Relaxed structures: In0.1875Ga0.8125As/InP on InP(110)

Each layer is strained to the substrate's lattice, and an alloy is one quasirandom cell.

A superlattice of the two layers (As32Ga26In38P32), relaxed in r2SCAN:
128
Lattice="8.3226 0 0 0 11.77 0 0 0 32.6483" pbc="T T T"
In 0 0.031 1.015
Ga 4.161 0.035 1.036
In 0 5.923 1.02
In 4.161 5.92 1.014
As 2.08 4.342 1.077
As 6.242 4.342 1.077
As 2.177 10.318 1.08
As 6.146 10.318 1.08
As 4.161 1.54 3.039
As 0 1.619 3.11
Ga 2.095 2.982 3.109
Ga 6.228 2.982 3.109
As 0 7.535 3.099
As 4.161 7.508 3.111
Ga 2.098 8.919 3.106
Ga 6.225 8.919 3.106
Ga 0 0.085 5.024
Ga 4.161 0.07 5.024
As 2.093 4.535 5.047
As 6.23 4.535 5.047
Ga 0 5.977 5.025
Ga 4.161 5.964 5.024
As 2.079 10.442 5.048
As 6.244 10.442 5.048
As 0 1.621 6.933
As 0 7.533 6.948
As 4.161 7.509 6.935
As 4.161 1.539 7.009
Ga 2.095 2.985 6.991
Ga 6.228 2.985 6.991
Ga 2.098 8.921 6.995
Ga 6.225 8.921 6.995
In 0 0.052 9.036
Ga 4.161 0.055 9.018
As 2.081 4.334 9.042
As 6.242 4.334 9.042
In 0 5.938 9.035
In 4.161 5.938 9.04
As 2.173 10.314 9.04
As 6.149 10.314 9.04
As 4.161 1.529 11.029
As 0 1.613 11.144
Ga 2.096 2.977 11.09
Ga 6.227 2.977 11.09
As 0 7.546 11.113
As 4.161 7.515 11.141
Ga 2.099 8.932 11.093
Ga 6.223 8.932 11.093
Ga 4.161 0.077 13.02
As 2.087 4.539 13.026
As 6.236 4.539 13.026
Ga 0 5.974 13.018
Ga 4.161 5.968 13.047
Ga 0 0.084 13.059
As 2.08 10.434 13.058
As 6.243 10.434 13.058
As 4.161 1.615 14.944
As 0 1.614 14.979
Ga 2.08 3.016 14.99
Ga 6.243 3.016 14.99
As 0 7.482 14.967
As 4.161 7.489 14.978
Ga 2.079 8.889 15
Ga 6.243 8.889 15
P 2.082 4.328 16.963
P 6.24 4.328 16.963
In 0 5.822 17.016
In 4.161 5.824 17.02
P 2.081 10.214 16.963
P 6.242 10.214 16.963
In 0 11.711 17.019
In 4.161 11.714 16.997
P 0 1.389 19.108
P 4.161 1.385 19.099
In 2.082 2.862 19.063
In 6.241 2.862 19.063
P 0 7.274 19.106
P 4.161 7.275 19.109
In 2.081 8.749 19.065
In 6.241 8.749 19.065
P 2.081 4.328 21.155
P 6.241 4.328 21.155
In 0 5.802 21.183
In 4.161 5.801 21.181
P 2.081 10.215 21.155
P 6.242 10.215 21.155
In 0 11.687 21.181
In 4.161 11.688 21.182
In 2.082 2.859 23.242
In 6.241 2.859 23.242
In 2.081 8.748 23.241
In 6.241 8.748 23.241
P 0 1.39 23.253
P 4.161 1.385 23.266
P 0 7.276 23.259
P 4.161 7.277 23.253
P 2.082 4.331 25.325
P 6.241 4.331 25.325
In 0 5.801 25.336
In 4.161 5.802 25.327
P 2.08 10.217 25.327
P 6.242 10.217 25.327
In 0 11.689 25.33
In 4.161 11.69 25.357
P 0 1.4 27.399
P 4.161 1.396 27.443
In 2.081 2.868 27.412
In 6.242 2.869 27.412
P 0 7.263 27.422
P 4.161 7.272 27.403
In 2.079 8.739 27.405
In 6.244 8.739 27.405
P 2.086 4.327 29.507
P 6.236 4.327 29.507
In 0 5.803 29.517
In 4.161 5.803 29.481
P 2.08 10.227 29.474
P 6.242 10.227 29.474
In 0 11.69 29.468
In 4.161 11.688 29.526
P 0 1.401 31.53
P 4.161 7.301 31.535
In 2.1 2.834 31.577
In 6.222 2.834 31.577
P 0 7.335 31.56
In 2.098 8.789 31.572
In 6.225 8.789 31.572
P 4.161 1.317 31.673
